Relaxed structures from a DFT study of TaF5 adsorbed on bare anatase TiO2(101)

They can include metastable forms and reference structures, such as a clean host or a free molecule. Learned potentials proposed many of the starting structures, and made any amorphous part.

A slab (F5O96TaTi48), relaxed in r2SCAN+rVV10 with the first 36 atoms held:
150
Lattice="11.3252 0 0 0 10.2475 0 0 0 34" pbc="T T F"
O 3.773 1.525 5
O 7.548 1.525 5
O 11.323 1.525 5
O 1.885 6.649 5
O 5.661 6.649 5
O 9.436 6.649 5
O 1.886 3.627 5.66
O 5.661 3.627 5.66
O 9.436 3.627 5.66
O 3.773 8.751 5.66
O 7.548 8.751 5.66
O 11.323 8.751 5.66
Ti 3.774 3.12 5.878
Ti 7.549 3.12 5.878
Ti 11.324 3.12 5.878
Ti 1.886 8.243 5.878
Ti 5.661 8.243 5.878
Ti 9.436 8.243 5.878
Ti 3.773 0.345 6.408
Ti 7.548 0.345 6.408
Ti 11.323 0.345 6.408
O 3.773 5.083 6.402
O 7.548 5.083 6.402
O 11.323 5.083 6.402
Ti 1.885 5.469 6.408
Ti 5.66 5.469 6.408
Ti 9.435 5.469 6.408
O 1.886 10.207 6.402
O 5.661 10.207 6.402
O 9.436 10.207 6.402
O 3.773 2.171 7.378
O 7.549 2.171 7.378
O 11.324 2.171 7.378
O 1.886 7.295 7.378
O 5.661 7.295 7.378
O 9.436 7.295 7.378
O 1.888 5.043 8.45
O 5.661 5.044 8.451
O 9.434 5.043 8.45
O 3.774 10.162 8.456
O 7.548 10.162 8.456
O 11.324 10.16 8.467
Ti 3.777 1.669 9.322
Ti 7.545 1.669 9.322
Ti 11.324 1.651 9.319
Ti 1.887 6.798 9.304
Ti 5.661 6.802 9.319
Ti 9.435 6.798 9.304
O 1.886 2.065 9.371
O 5.661 2.072 9.372
O 9.436 2.065 9.371
O 3.771 7.2 9.37
O 7.551 7.2 9.37
O 11.324 7.199 9.374
O 3.773 3.565 9.943
O 7.549 3.565 9.943
O 11.324 3.566 9.923
Ti 1.881 3.934 9.995
Ti 9.441 3.934 9.996
Ti 5.661 3.956 9.995
O 1.886 8.689 9.957
O 5.661 8.691 9.956
O 9.436 8.689 9.957
Ti 3.772 9.079 10.005
Ti 7.551 9.079 10.005
Ti 11.324 9.067 10.037
O 3.774 0.615 10.847
O 7.549 0.615 10.847
O 1.883 5.739 10.834
O 5.661 5.747 10.838
O 9.44 5.739 10.834
O 11.324 0.618 10.862
O 1.862 3.532 11.957
O 9.46 3.532 11.957
O 5.662 3.561 11.961
O 3.772 8.67 11.981
O 7.551 8.67 11.981
O 11.324 8.656 11.996
Ti 1.889 5.355 12.749
Ti 9.434 5.354 12.749
Ti -0.001 0.189 12.824
Ti 3.784 0.208 12.822
Ti 7.54 0.208 12.822
Ti 5.662 5.352 12.804
O 3.777 5.749 12.839
O 7.546 5.749 12.839
O 1.882 0.6 12.876
O 5.662 0.585 12.881
O 9.441 0.6 12.877
O -0.001 5.716 12.874
O 3.786 2.096 13.394
O 7.537 2.096 13.395
O -0.001 2.078 13.529
Ti 1.893 2.464 13.51
Ti 5.661 2.506 13.492
Ti 9.43 2.464 13.512
O 1.886 7.204 13.471
O 5.661 7.222 13.465
O 9.437 7.204 13.471
Ti 3.773 7.621 13.519
Ti 7.551 7.621 13.519
Ti 11.324 7.588 13.578
O 1.947 4.272 14.295
O 5.662 4.267 14.345
O 9.377 4.273 14.296
O -0.001 9.363 14.36
O 3.76 9.394 14.371
O 7.564 9.394 14.371
O 5.662 2.037 15.446
O 2.059 2.08 15.47
O 9.264 2.081 15.471
O -0.001 7.178 15.53
O 3.79 7.172 15.467
O 7.533 7.172 15.467
O -0.001 4.465 16.073
Ti 1.855 4.005 16.21
Ti 9.468 4.005 16.21
Ti 5.661 3.884 16.395
O 3.768 4.278 16.399
O 7.555 4.278 16.399
Ti -0.001 8.964 16.374
Ti 3.784 9.011 16.431
Ti 7.539 9.011 16.431
O 5.662 9.409 16.411
O 1.894 9.417 16.459
O 9.43 9.417 16.459
O -0.001 0.683 16.708
Ti 1.868 1.079 16.986
Ti 5.662 1.12 16.966
Ti 9.456 1.079 16.988
Ti 3.788 6.23 16.975
Ti 7.535 6.23 16.975
O 1.907 5.745 17.134
O 9.416 5.746 17.134
Ti -0.001 6.203 17.149
O 3.769 0.625 17.197
O 7.554 0.625 17.197
O 5.662 5.713 17.187
O 1.436 2.893 17.676
O 9.889 2.894 17.677
O 5.662 2.729 17.814
O 3.792 7.843 17.833
O 7.531 7.843 17.833
O -0.001 7.867 17.861
F -0.001 4.665 18.791
F 1.214 0.968 18.969
F 10.106 0.967 18.967
Ta -0.001 2.654 19.125
F 1.266 3.056 20.425
F 10.061 3.052 20.429
